Relaxed structures: R-3m MoB2(10-14) on Cmcm TiSi2(001)

5 cells of MoB2(10-14) on 5 of TiSi2(001), with [3-2-1-1] along [310]; the film is strained by +4.0% and −2.4% in the plane and −0.2% along its normal. The learned potential PET-MAD placed the film on the substrate, for up to three pairs of terminations. DFT then relaxed up to 6 Å on each side of the interface, with the rest of the substrate held and the rest of the film rigid, and the same atoms of each slab alone.

The interface (100 B, 50 Mo, 70 Si and 35 Ti atoms), relaxed in r2SCAN+rVV10:
255
Lattice="5.2836 6.7505 0 -12.3284 6.7505 0 0 0 35.84" pbc="T T F"
Si -10.567 7.344 6.594
Si -7.045 7.344 6.594
Si -3.522 7.344 6.594
Si 0 7.344 6.594
Si 3.523 7.344 6.594
Si -3.523 3.375 6.745
Si -0.001 3.375 6.745
Si -8.807 10.126 6.745
Si -5.284 10.126 6.745
Si -1.762 10.126 6.745
Ti -8.804 5.375 6.795
Ti -5.282 5.375 6.795
Ti -1.759 5.375 6.795
Ti 1.763 5.375 6.795
Ti -7.043 12.126 6.795
Ti 0.001 1.374 8.479
Si -5.28 3.388 8.453
Si -1.758 3.388 8.453
Si 1.765 3.388 8.453
Si -10.566 5.963 8.512
Si -7.044 5.963 8.512
Si -3.522 5.963 8.512
Si 0.001 5.963 8.512
Si 3.523 5.963 8.512
Ti -8.805 8.125 8.479
Ti -5.283 8.125 8.479
Ti -1.76 8.125 8.479
Ti 1.762 8.125 8.479
Si -7.041 10.138 8.453
Si -3.519 10.138 8.453
Si -3.523 3.367 10.268
Si 0 3.367 10.268
Ti -8.806 5.349 10.294
Ti -5.283 5.349 10.294
Ti -1.761 5.349 10.294
Ti 1.762 5.349 10.294
Si -10.568 7.563 10.265
Si -7.045 7.563 10.265
Si -3.523 7.563 10.265
Si -0.001 7.563 10.265
Si 3.522 7.563 10.265
Si -8.806 10.118 10.268
Si -5.284 10.118 10.268
Si -1.762 10.118 10.268
Ti -7.044 12.1 10.294
Ti 0 1.392 12.026
Si -5.284 3.379 12.026
Si -1.761 3.379 12.026
Si 1.761 3.379 12.026
Si -10.567 5.962 12.026
Si -7.045 5.962 12.026
Si -3.522 5.962 12.026
Si 0 5.962 12.026
Si 3.522 5.962 12.026
Ti -8.806 8.143 12.026
Ti -5.284 8.143 12.026
Ti -1.761 8.143 12.026
Ti 1.761 8.143 12.026
Si -7.045 10.13 12.026
Si -3.522 10.13 12.026
Si -3.501 3.381 13.807
Si -0.008 3.389 13.83
Ti -8.85 5.371 13.812
Ti -5.263 5.365 13.793
Ti -1.757 5.38 13.78
Ti 1.76 5.366 13.802
Si -10.575 7.534 13.832
Si -3.537 7.519 13.797
Si -7.053 7.551 13.819
Si -0.011 7.553 13.776
Si 3.546 7.556 13.785
Si -8.784 10.109 13.845
Si -5.289 10.117 13.836
Si -1.781 10.135 13.796
Ti -7.037 12.111 13.815
Si -5.272 3.326 15.523
Si -7.053 5.879 15.508
Ti -1.825 8.134 15.498
Ti 1.79 8.133 15.491
Ti -0.017 1.413 15.608
Si -1.755 3.45 15.637
Si 1.747 3.368 15.59
Si -3.427 6.015 15.643
Si 3.558 5.999 15.558
Si -0.046 6.062 15.59
Ti -8.806 8.097 15.639
Ti -5.265 8.1 15.596
Si -3.568 10.104 15.622
Si -10.649 6.025 15.676
Si -6.975 10.133 15.7
Ti -5.242 5.273 17.148
Ti 1.739 5.401 17.21
Ti -8.872 5.397 17.268
Si -0.149 7.813 17.343
Si -8.744 10.058 17.306
Si -1.75 10.111 17.285
Si -3.558 3.256 17.355
Si -0.005 3.367 17.387
Si -6.917 7.289 17.384
Si 3.463 7.557 17.367
Ti -1.593 5.473 17.517
Ti -7.191 12.168 17.508
Si -10.742 7.449 17.638
Si -3.484 7.525 17.593
Si -5.135 9.994 17.554
B 0.246 4.568 19.135
B 3.333 6.408 19.058
Mo -8.518 8.15 19.145
B -3.358 2.407 19.232
B -7.611 10.45 19.166
Mo -7.024 5.505 19.325
Mo 1.016 6.836 19.332
B -1.131 7.289 19.275
B -6.258 7.742 19.311
Mo -0.299 9.588 19.282
B -2.549 9.999 19.265
Mo 2.475 4.125 19.362
B -4.834 5.025 19.352
B -9.259 5.975 19.42
B -10.691 8.602 19.357
B 2.942 7.968 19.909
B -7.958 12.03 19.894
B -3.751 3.936 20.04
Mo -2.965 6.216 20.048
B -5.183 6.624 19.985
Mo -4.347 8.874 20.029
B -6.623 9.293 19.952
Mo -1.541 3.471 20.121
B -0.688 5.748 20.127
Mo -5.71 11.547 20.109
Mo -0.08 0.734 20.164
B 0.731 3.089 20.178
B -2.053 8.501 20.153
B -3.473 11.187 20.183
B -10.175 7.148 20.285
B -1.688 1.585 21.538
B 1.866 3.776 21.491
B -7.625 5.143 21.512
Mo 2.735 6.038 21.485
B 0.466 6.464 21.464
Mo -6.782 7.444 21.525
B -9.026 7.853 21.508
Mo 1.342 8.781 21.523
B -0.925 9.19 21.475
B -5.91 9.71 21.529
Mo -8.177 10.1 21.495
B -7.321 12.389 21.52
B -3.083 4.32 21.578
Mo -5.349 4.75 21.556
B -4.505 7.029 21.551
B -0.693 0.413 22.342
B -4.904 8.55 22.335
B -6.318 11.227 22.336
Mo 0.165 2.717 22.436
B -2.088 3.124 22.356
Mo -1.241 5.422 22.42
B -3.488 5.856 22.351
Mo -10.739 6.778 22.434
Mo -2.635 8.13 22.412
Mo -4.042 10.828 22.436
B 1.042 5.038 22.503
B -8.473 6.391 22.522
B -0.359 7.735 22.497
B -9.88 9.094 22.513
B -1.771 10.435 22.513
B 2.186 5.73 23.744
Mo -2.247 1.262 23.816
Mo -3.653 3.966 23.825
B -5.916 4.379 23.781
Mo -5.067 6.666 23.815
B -7.322 7.081 23.78
B 0.776 8.428 23.759
Mo -6.473 9.362 23.816
B -8.733 9.782 23.764
Mo -7.877 12.063 23.808
B 0.021 0.851 23.897
B -1.38 3.558 23.901
B -2.784 6.266 23.898
B -4.194 8.961 23.89
B -5.609 11.66 23.892
B -0.372 2.387 24.69
B -1.781 5.088 24.69
B -11.291 6.438 24.69
B -3.19 7.788 24.69
B -4.598 10.488 24.69
B -5.346 2.932 24.816
B 2.756 4.282 24.816
Mo 0.495 4.689 24.752
B -6.755 5.632 24.816
Mo -9.015 6.04 24.752
B 1.347 6.982 24.816
Mo -0.914 7.39 24.752
B -8.164 8.332 24.816
Mo -10.424 8.74 24.752
Mo -2.323 10.09 24.752
Mo -0.515 0.522 26.136
Mo -1.924 3.222 26.136
B -4.177 3.63 26.071
Mo -3.333 5.922 26.136
B -5.585 6.33 26.071
B 2.516 7.68 26.071
Mo -4.742 8.622 26.136
B -6.995 9.03 26.071
Mo -6.151 11.323 26.136
B -8.403 11.73 26.071
B 0.356 2.828 26.23
B -1.053 5.528 26.23
B -10.563 6.878 26.23
B -2.462 8.229 26.23
B -3.87 10.929 26.23
B -0.045 4.355 27.033
B -9.556 5.705 27.033
B -1.454 7.056 27.033
B -10.965 8.406 27.033
B -2.863 9.756 27.033
B -3.641 2.159 27.119
Mo 2.211 3.95 27.066
B -5.05 4.859 27.119
Mo -7.299 5.301 27.066
B 3.052 6.209 27.119
Mo 0.802 6.651 27.066
B -6.459 7.559 27.119
Mo -8.708 8.001 27.066
Mo -0.607 9.351 27.066
B -7.868 10.26 27.119
Mo -0.226 2.482 28.391
Mo -1.635 5.182 28.391
Mo -11.145 6.532 28.391
Mo -3.044 7.882 28.391
Mo -4.453 10.582 28.391
B -2.438 2.896 28.513
B -3.847 5.596 28.513
B 4.255 6.947 28.513
B -5.255 8.297 28.513
B -6.665 10.997 28.513
B 0.52 4.703 28.779
B -8.99 6.053 28.779
B -0.889 7.404 28.779
B -10.399 8.754 28.779
B -2.298 10.104 28.779
B -2.094 1.337 29.167
B -3.503 4.037 29.167
B -4.912 6.738 29.167
B -6.32 9.438 29.167
B -7.729 12.138 29.167
B 1.662 3.612 29.332
Mo -5.678 4.49 29.25
B -7.849 4.962 29.332
Mo 2.423 5.84 29.25
B 0.253 6.312 29.332
Mo -7.087 7.19 29.25
B -9.258 7.662 29.332
Mo 1.014 8.54 29.25
B -1.156 9.012 29.332
Mo -8.496 9.89 29.25

The strained slab of R-3m MoB2(10-14) alone (100 B and 50 Mo atoms), relaxed in r2SCAN+rVV10:
150
Lattice="5.2836 6.7505 0 -12.3284 6.7505 0 0 0 24" pbc="T T F"
B -3.443 2.345 6.938
B -4.852 5.045 6.939
B 3.249 6.395 6.939
B -6.261 7.745 6.939
B -7.67 10.446 6.939
Mo 2.459 4.146 7.051
B 0.308 4.62 7.117
Mo -7.052 5.496 7.051
B -9.202 5.97 7.117
Mo 1.05 6.846 7.051
B -1.101 7.32 7.117
Mo -8.461 8.196 7.051
B -10.611 8.67 7.117
Mo -0.359 9.546 7.051
B -2.51 10.02 7.117
B -3.706 3.953 7.444
B -5.115 6.653 7.444
B 2.987 8.003 7.444
B -6.524 9.353 7.444
B -7.933 12.053 7.444
B 0.657 3.058 7.774
B -0.752 5.759 7.774
B -10.263 7.109 7.774
B -2.161 8.459 7.774
B -3.57 11.159 7.774
Mo -0.161 0.746 7.898
Mo -1.57 3.446 7.898
Mo -2.979 6.147 7.898
Mo -4.388 8.847 7.898
Mo -5.797 11.547 7.898
B -1.733 1.593 9.249
B 1.868 3.8 9.166
B -3.142 4.293 9.249
Mo -5.384 4.721 9.235
B -7.643 5.15 9.166
Mo 2.718 6.071 9.235
B 0.459 6.5 9.166
B -4.551 6.993 9.249
Mo -6.792 7.421 9.235
B -9.052 7.851 9.166
Mo 1.309 8.771 9.235
B -0.95 9.201 9.166
B -5.959 9.693 9.249
Mo -8.201 10.121 9.235
B -7.368 12.394 9.249
B -0.698 0.438 10.049
B -2.107 3.138 10.049
B -3.516 5.838 10.049
B -4.925 8.539 10.049
B -6.333 11.239 10.049
Mo 0.16 2.731 10.171
B 1.015 5.038 10.212
Mo -1.249 5.431 10.171
B -8.495 6.388 10.212
Mo -10.759 6.781 10.171
B -0.394 7.738 10.212
Mo -2.657 8.131 10.171
B -9.904 9.088 10.212
B -1.803 10.438 10.212
Mo -4.066 10.832 10.171
Mo -2.264 1.262 11.528
Mo -3.673 3.963 11.529
B -5.935 4.379 11.467
B 2.166 5.729 11.467
Mo -5.082 6.663 11.528
B -7.344 7.079 11.467
B 0.757 8.43 11.467
Mo -6.491 9.363 11.529
B -8.753 9.78 11.467
Mo -7.9 12.063 11.529
B -0.002 0.852 11.611
B -1.411 3.553 11.611
B -2.82 6.253 11.611
B -4.229 8.953 11.611
B -5.638 11.653 11.611
B -0.388 2.389 12.401
B -1.797 5.09 12.401
B -11.307 6.44 12.401
B -3.206 7.79 12.401
B -4.615 10.49 12.401
B 2.739 4.284 12.526
Mo 0.479 4.692 12.462
B -6.771 5.634 12.526
Mo -9.032 6.042 12.462
B 1.33 6.984 12.526
Mo -0.93 7.392 12.462
B -8.18 8.334 12.526
Mo -10.441 8.742 12.462
B -0.079 9.684 12.526
Mo -2.339 10.092 12.462
Mo -0.531 0.524 13.846
Mo -1.94 3.224 13.846
B -4.193 3.632 13.781
Mo -3.349 5.924 13.846
B -5.602 6.332 13.781
B 2.5 7.682 13.781
Mo -4.758 8.624 13.846
B -7.011 9.032 13.781
Mo -6.167 11.325 13.846
B -8.42 11.732 13.781
B 0.34 2.83 13.94
B -1.069 5.53 13.94
B -10.579 6.88 13.94
B -2.478 8.231 13.94
B -3.887 10.931 13.94
B -0.061 4.357 14.743
B -9.572 5.708 14.743
B -1.47 7.058 14.743
B -10.981 8.408 14.743
B -2.879 9.758 14.743
B -3.657 2.161 14.829
Mo 2.195 3.953 14.777
B -5.066 4.861 14.829
Mo -7.315 5.303 14.777
B 3.035 6.212 14.829
Mo 0.786 6.653 14.777
B -6.475 7.562 14.829
Mo -8.724 8.003 14.777
Mo -0.623 9.353 14.777
B -7.884 10.262 14.829
Mo -0.242 2.484 16.102
Mo -1.651 5.184 16.102
Mo -11.161 6.534 16.102
Mo -3.06 7.884 16.102
Mo -4.469 10.584 16.102
B -2.454 2.898 16.223
B -3.863 5.598 16.223
B 4.239 6.949 16.223
B -5.272 8.299 16.223
B -6.681 10.999 16.223
B 0.504 4.705 16.489
B -9.006 6.056 16.489
B -0.905 7.406 16.489
B -10.415 8.756 16.489
B -2.314 10.106 16.489
B -2.11 1.339 16.878
B -3.519 4.04 16.878
B -4.928 6.74 16.878
B -6.337 9.44 16.878
B -7.746 12.14 16.878
B 1.645 3.614 17.042
Mo -5.694 4.492 16.961
B -7.865 4.964 17.042
Mo 2.407 5.842 16.961
B 0.237 6.314 17.042
Mo -7.103 7.192 16.961
B -9.274 7.664 17.042
Mo 0.998 8.542 16.961
B -1.172 9.014 17.042
Mo -8.512 9.892 16.961
